Relaxed structures: Pm-3m TiRu(100) on Fd-3m Lu2Ti2O7(100)

5 cells of TiRu(100) on 1 of Lu2Ti2O7(100), with [02-1] along [011]; the film is strained by +2.6% and +2.6% in the plane and −0.6% along its normal. The learned potential PET-MAD placed the film on the substrate, for up to three pairs of terminations. DFT then relaxed up to 6 Å on each side of the interface, with the rest of the substrate held and the rest of the film rigid, and the same atoms of each slab alone.

The interface (16 Lu, 56 O, 20 Ru and 36 Ti atoms), relaxed in r2SCAN+rVV10:
128
Lattice="7.0265 0 0 0 7.0265 0 0 0 48" pbc="T T F"
O 4.75 1.929 7.055
O 4.758 5.097 7.058
Ti 4.697 3.513 7.942
Lu 5.204 0.005 7.993
O 3.217 3.514 9.139
O 3.661 0.001 9.349
O 5.637 2.237 9.335
O 5.636 4.782 9.338
O 6.994 7.024 9.683
Lu 3.578 1.779 10.478
Lu 3.577 5.252 10.478
Ti 6.825 1.707 10.561
Ti 6.823 5.31 10.563
O 0.046 3.511 11.366
O 1.541 1.456 11.538
O 1.54 5.573 11.538
O 5.525 1.45 11.785
O 3.549 3.514 11.826
O 5.524 5.577 11.786
O 3.53 0 12.323
Lu 1.743 3.51 12.929
Ti 1.794 7.024 12.887
Lu 5.252 3.514 13.036
Ti 5.277 0 13.118
O 0 0 13.827
O 2.046 1.467 14.236
O 4.981 1.467 14.236
O 0 3.513 14.236
O 2.046 5.559 14.236
O 4.981 5.559 14.236
O 3.513 3.513 14.645
Lu 0 1.757 15.478
Ti 3.513 1.757 15.478
Lu 0 5.27 15.478
Ti 3.513 5.27 15.478
O 3.513 0 16.311
O 0 0 16.72
O 2.046 2.046 16.72
O 4.981 2.046 16.72
O 2.046 4.981 16.72
O 4.981 4.981 16.72
O 0 3.513 17.129
Lu 1.757 0 17.962
Lu 5.27 0 17.962
Ti 1.757 3.513 17.962
Ti 5.27 3.513 17.962
O 3.513 3.513 18.795
O 3.513 0 19.204
O 1.467 2.046 19.204
O 5.559 2.046 19.204
O 1.467 4.981 19.204
O 5.559 4.981 19.204
O 0 0 19.614
Ti 0 1.757 20.447
Lu 3.513 1.757 20.447
Ti 0 5.27 20.447
Lu 3.513 5.27 20.447
O 0 3.513 21.279
O 1.467 1.467 21.689
O 5.559 1.467 21.689
O 3.513 3.513 21.689
O 1.467 5.559 21.689
O 5.559 5.559 21.689
O 3.513 0 22.098
Lu 1.635 3.524 22.739
Lu 5.28 3.518 22.928
Ti 5.199 0.003 23.03
Ti 1.854 7.021 22.979
O 0.039 7.023 23.729
O 1.966 1.658 24.085
O 0.007 3.542 24.057
O 1.947 5.388 24.16
O 5.118 1.541 24.317
O 5.108 5.528 24.366
O 3.678 3.535 24.78
Lu 0.087 1.713 25.233
Ti 3.423 1.679 25.2
Lu 0.072 5.341 25.294
Ti 3.424 5.406 25.252
O 3.586 0.031 26.273
O 0.215 0.042 26.561
O 2.086 2.121 26.626
O 6.764 3.461 26.672
O 2.034 4.977 26.825
Lu 1.959 0.16 27.638
Ti 1.216 3.508 27.63
O 1.449 1.915 29.053
O 0.411 4.478 29.147
Ti 5.966 4.018 30.407
Ti 0.274 1.219 30.494
Ti 2.825 2.405 30.482
Ti 1.494 5.26 30.532
Ti 4.336 6.683 30.636
Ru 2.28 0.385 31.95
Ru 5.077 1.797 31.878
Ru 3.666 4.592 31.894
Ru 6.493 6.008 31.947
Ru 0.838 3.163 32.018
Ti 0.137 1.083 33.544
Ti 2.993 2.493 33.523
Ti 5.756 3.884 33.508
Ti 4.387 6.701 33.547
Ti 1.57 5.303 33.554
Ru 2.268 0.382 34.97
Ru 5.072 1.79 34.966
Ru 0.859 3.196 34.981
Ru 3.674 4.591 34.967
Ru 6.472 6.004 34.974
Ti 0.155 1.083 36.552
Ti 2.966 2.488 36.552
Ti 5.777 3.894 36.552
Ti 1.561 5.299 36.552
Ti 4.371 6.704 36.552
Ru 2.268 0.381 37.992
Ru 5.078 1.786 37.992
Ru 0.863 3.192 37.992
Ru 3.673 4.597 37.992
Ru 6.484 6.002 37.992
Ti 0.157 1.08 39.645
Ti 2.968 2.486 39.645
Ti 5.778 3.891 39.645
Ti 1.562 5.296 39.645
Ti 4.373 6.702 39.645
Ru 2.269 0.38 40.833
Ru 5.08 1.786 40.833
Ru 0.864 3.191 40.833
Ru 3.674 4.596 40.833
Ru 6.485 6.002 40.833

The strained slab of Pm-3m TiRu(100) alone (20 Ru and 20 Ti atoms), relaxed in r2SCAN+rVV10:
40
Lattice="7.0265 0 0 0 7.0265 0 0 0 24" pbc="T T F"
Ti 0.109 1.148 6.885
Ti 2.915 2.552 6.884
Ti 5.726 3.952 6.885
Ti 1.511 5.365 6.884
Ti 4.327 6.767 6.885
Ru 2.218 0.45 8.209
Ru 5.029 1.854 8.208
Ru 0.813 3.26 8.208
Ru 3.623 4.665 8.209
Ru 6.435 6.07 8.209
Ti 0.111 1.151 9.842
Ti 2.921 2.556 9.842
Ti 5.732 3.961 9.842
Ti 1.516 5.367 9.842
Ti 4.327 6.772 9.842
Ru 2.218 0.448 11.262
Ru 5.028 1.854 11.262
Ru 0.812 3.259 11.262
Ru 3.623 4.664 11.262
Ru 6.434 6.07 11.262
Ti 0.108 1.151 12.845
Ti 2.919 2.557 12.845
Ti 5.73 3.962 12.845
Ti 1.514 5.367 12.845
Ti 4.324 6.772 12.845
Ru 2.221 0.449 14.286
Ru 5.031 1.855 14.286
Ru 0.815 3.26 14.286
Ru 3.626 4.665 14.286
Ru 6.437 6.071 14.286
Ti 0.11 1.148 15.939
Ti 2.92 2.554 15.939
Ti 5.731 3.959 15.939
Ti 1.515 5.364 15.939
Ti 4.326 6.77 15.939
Ru 2.222 0.448 17.127
Ru 5.033 1.854 17.127
Ru 0.817 3.259 17.127
Ru 3.627 4.664 17.127
Ru 6.438 6.07 17.127

The interface (16 Lu, 56 O, 20 Ru and 36 Ti atoms), relaxed in r2SCAN+rVV10:
128
Lattice="7.0265 0 0 0 7.0265 0 0 0 48" pbc="T T F"
O 5.327 2.233 7.119
Ti 5.226 3.566 8.306
Lu 5.542 0.495 8.429
O 6.203 5.16 8.737
O 3.625 4.047 8.977
O 3.726 0.233 9.354
O 1.24 2.646 9.411
O 5.452 2.341 9.633
O 0.018 0.213 9.919
Lu 3.162 2.167 10.201
Ti 6.925 5.449 10.527
Ti 0.147 2.038 10.657
Lu 3.471 5.583 10.651
O 1.487 5.775 11.514
O 7.019 3.738 11.583
O 5.481 5.717 11.559
O 1.588 1.591 11.807
O 3.498 3.651 11.79
O 5.718 1.524 11.984
O 3.51 6.974 12.465
Lu 5.262 3.48 13.046
Ti 1.77 0.03 13.069
Ti 5.303 0.12 13.068
Lu 1.813 3.494 13.133
O 0 0 13.91
O 2.046 1.467 14.319
O 4.981 1.467 14.319
O 0 3.513 14.319
O 2.046 5.559 14.319
O 4.981 5.559 14.319
O 3.513 3.513 14.729
Lu 0 1.757 15.562
Ti 3.513 1.757 15.562
Lu 0 5.27 15.562
Ti 3.513 5.27 15.562
O 3.513 0 16.395
O 0 0 16.804
O 2.046 2.046 16.804
O 4.981 2.046 16.804
O 2.046 4.981 16.804
O 4.981 4.981 16.804
O 0 3.513 17.213
Lu 1.757 0 18.046
Lu 5.27 0 18.046
Ti 1.757 3.513 18.046
Ti 5.27 3.513 18.046
O 3.513 3.513 18.879
O 3.513 0 19.288
O 1.467 2.046 19.288
O 5.559 2.046 19.288
O 1.467 4.981 19.288
O 5.559 4.981 19.288
O 0 0 19.697
Ti 0 1.757 20.53
Lu 3.513 1.757 20.53
Ti 0 5.27 20.53
Lu 3.513 5.27 20.53
O 0 3.513 21.363
O 1.467 1.467 21.772
O 5.559 1.467 21.772
O 3.513 3.513 21.772
O 1.467 5.559 21.772
O 5.559 5.559 21.772
O 3.513 0 22.181
Lu 1.752 3.594 23.023
Lu 5.303 3.556 22.982
Ti 1.773 6.915 23.022
Ti 5.276 7.011 22.994
O 7.016 0.038 23.691
O 2.098 5.541 24.185
O 0.002 3.486 24.254
O 5.065 5.505 24.252
O 1.963 1.453 24.359
O 5.037 1.427 24.454
O 3.514 3.437 24.535
Lu 7.013 1.574 25.333
Ti 3.405 1.709 25.406
Ti 3.684 5.117 25.535
Lu 6.804 5.093 25.712
O 3.526 6.98 26.109
O 0.275 6.973 26.632
O 4.931 4.687 26.688
O 2.031 4.845 26.653
O 0.009 3.122 27.021
O 2.541 2.066 27.069
Lu 2.044 6.847 27.634
Ti 1.542 3.456 27.804
O 1.534 5.143 29.043
Ti 2.802 4.478 30.47
Ti 0.37 5.826 30.483
Ti 5.826 3.059 30.606
Ti 4.429 0.253 30.664
Ti 1.664 1.71 30.667
Ru 6.537 0.977 31.947
Ru 5.145 5.171 31.92
Ru 3.749 2.37 31.962
Ru 0.887 3.757 31.991
Ru 2.341 6.607 31.966
Ti 3.045 4.483 33.536
Ti 0.205 5.886 33.537
Ti 4.453 0.258 33.584
Ti 1.623 1.663 33.608
Ti 5.833 3.074 33.58
Ru 6.541 0.964 35.003
Ru 3.739 2.377 35.004
Ru 0.919 3.776 35.001
Ru 5.14 5.182 34.995
Ru 2.33 6.587 34.997
Ti 4.436 0.264 36.582
Ti 1.625 1.669 36.582
Ti 5.841 3.074 36.582
Ti 3.03 4.48 36.582
Ti 0.22 5.885 36.582
Ru 6.548 0.966 38.022
Ru 3.738 2.371 38.022
Ru 0.927 3.776 38.022
Ru 5.143 5.181 38.022
Ru 2.332 6.587 38.022
Ti 4.437 0.267 39.675
Ti 1.627 1.672 39.675
Ti 5.843 3.077 39.675
Ti 3.032 4.482 39.675
Ti 0.222 5.888 39.675
Ru 6.549 0.966 40.863
Ru 3.739 2.372 40.863
Ru 0.928 3.777 40.863
Ru 5.144 5.182 40.863
Ru 2.333 6.588 40.863

The interface (16 Lu, 56 O, 20 Ru and 36 Ti atoms), relaxed in r2SCAN+rVV10:
128
Lattice="7.0265 0 0 0 7.0265 0 0 0 48" pbc="T T F"
O 4.75 1.929 7.137
O 4.758 5.097 7.139
Ti 4.697 3.513 8.023
Lu 5.204 0.005 8.074
O 3.217 3.514 9.22
O 3.661 0.001 9.431
O 5.637 2.237 9.416
O 5.636 4.782 9.419
O 6.994 7.024 9.764
Ti 6.825 1.707 10.643
Lu 3.578 1.779 10.559
Lu 3.577 5.252 10.559
Ti 6.823 5.31 10.645
O 0.046 3.511 11.447
O 1.541 1.456 11.62
O 1.54 5.573 11.62
O 5.525 1.45 11.866
O 3.549 3.514 11.907
O 5.524 5.577 11.867
O 3.53 0 12.404
Lu 1.743 3.51 13.01
Ti 1.794 7.024 12.969
Lu 5.252 3.514 13.117
Ti 5.277 0 13.2
O 0 0 13.908
O 2.046 1.467 14.317
O 4.981 1.467 14.317
O 0 3.513 14.317
O 2.046 5.559 14.317
O 4.981 5.559 14.317
O 3.513 3.513 14.726
Lu 0 1.757 15.559
Ti 3.513 1.757 15.559
Lu 0 5.27 15.559
Ti 3.513 5.27 15.559
O 3.513 0 16.392
O 0 0 16.802
O 2.046 2.046 16.802
O 4.981 2.046 16.802
O 2.046 4.981 16.802
O 4.981 4.981 16.802
O 0 3.513 17.211
Lu 1.757 0 18.044
Lu 5.27 0 18.044
Ti 1.757 3.513 18.044
Ti 5.27 3.513 18.044
O 3.513 3.513 18.877
O 3.513 0 19.286
O 1.467 2.046 19.286
O 5.559 2.046 19.286
O 1.467 4.981 19.286
O 5.559 4.981 19.286
O 0 0 19.695
Ti 0 1.757 20.528
Lu 3.513 1.757 20.528
Ti 0 5.27 20.528
Lu 3.513 5.27 20.528
O 0 3.513 21.361
O 1.467 1.467 21.77
O 5.559 1.467 21.77
O 3.513 3.513 21.77
O 1.467 5.559 21.77
O 5.559 5.559 21.77
O 3.513 0 22.179
Lu 1.738 3.536 22.946
Ti 1.746 7.021 22.921
Ti 5.282 0.022 23.047
Lu 5.27 3.495 23.036
O 0.009 0.008 23.688
O 0.032 3.568 24.124
O 1.99 1.515 24.199
O 1.953 5.56 24.341
O 5.111 1.535 24.447
O 3.539 3.541 24.515
O 5.069 5.573 24.46
Lu 0.132 1.824 25.44
Ti 3.364 1.772 25.356
Ti 3.406 5.302 25.444
Lu 7.016 5.38 25.384
O 3.486 0.059 26.194
O 0.354 0.062 26.528
O 2.2 2.214 26.679
O 6.956 3.617 26.736
O 2.797 4.671 26.972
Lu 1.929 0.185 27.881
Ti 1.361 3.643 27.911
O 1.008 5.347 28.551
O 1.145 1.991 28.89
Ru 6.922 1.271 30.514
Ru 2.499 2.531 30.496
Ru 1.207 5.378 30.529
Ru 4.077 6.836 30.54
Ru 5.456 4.023 30.552
Ti 4.745 1.915 31.725
Ti 3.344 4.683 31.725
Ti 1.96 0.441 31.786
Ti 0.514 3.314 31.827
Ti 6.18 6.132 31.763
Ru 6.852 1.184 33.414
Ru 2.663 2.607 33.403
Ru 5.453 4.006 33.416
Ru 1.242 5.414 33.43
Ru 4.045 6.814 33.408
Ti 1.945 0.491 34.822
Ti 4.753 1.897 34.803
Ti 0.539 3.299 34.83
Ti 3.35 4.706 34.807
Ti 6.159 6.114 34.816
Ru 6.863 1.193 36.394
Ru 2.647 2.598 36.394
Ru 5.457 4.004 36.394
Ru 1.242 5.409 36.394
Ru 4.052 6.814 36.394
Ti 1.945 0.493 37.871
Ti 4.755 1.899 37.871
Ti 0.539 3.304 37.871
Ti 3.35 4.709 37.871
Ti 6.161 6.115 37.871
Ru 6.862 1.188 39.473
Ru 2.646 2.594 39.473
Ru 5.457 3.999 39.473
Ru 1.241 5.404 39.473
Ru 4.051 6.81 39.473
Ti 1.944 0.49 40.795
Ti 4.755 1.896 40.795
Ti 0.539 3.301 40.795
Ti 3.35 4.706 40.795
Ti 6.16 6.112 40.795

The strained slab of Pm-3m TiRu(100) alone (20 Ru and 20 Ti atoms), relaxed in r2SCAN+rVV10:
40
Lattice="7.0265 0 0 0 7.0265 0 0 0 24" pbc="T T F"
Ru 6.906 1.197 6.895
Ru 2.69 2.603 6.895
Ru 5.501 4.008 6.895
Ru 1.285 5.413 6.895
Ru 4.095 6.818 6.895
Ti 1.986 0.494 8.096
Ti 4.796 1.899 8.096
Ti 0.581 3.305 8.096
Ti 3.391 4.71 8.096
Ti 6.202 6.115 8.096
Ru 6.905 1.197 9.747
Ru 2.689 2.603 9.747
Ru 5.5 4.008 9.747
Ru 1.284 5.413 9.747
Ru 4.094 6.818 9.747
Ti 1.986 0.495 11.153
Ti 4.797 1.9 11.153
Ti 0.581 3.306 11.153
Ti 3.392 4.711 11.153
Ti 6.202 6.116 11.153
Ru 6.905 1.197 12.724
Ru 2.689 2.603 12.724
Ru 5.5 4.008 12.724
Ru 1.284 5.413 12.724
Ru 4.095 6.819 12.724
Ti 1.987 0.498 14.201
Ti 4.798 1.903 14.201
Ti 0.582 3.308 14.201
Ti 3.393 4.714 14.201
Ti 6.203 6.119 14.201
Ru 6.905 1.193 15.803
Ru 2.689 2.598 15.803
Ru 5.499 4.003 15.803
Ru 1.283 5.409 15.803
Ru 4.094 6.814 15.803
Ti 1.987 0.495 17.125
Ti 4.798 1.9 17.125
Ti 0.582 3.305 17.125
Ti 3.392 4.711 17.125
Ti 6.203 6.116 17.125
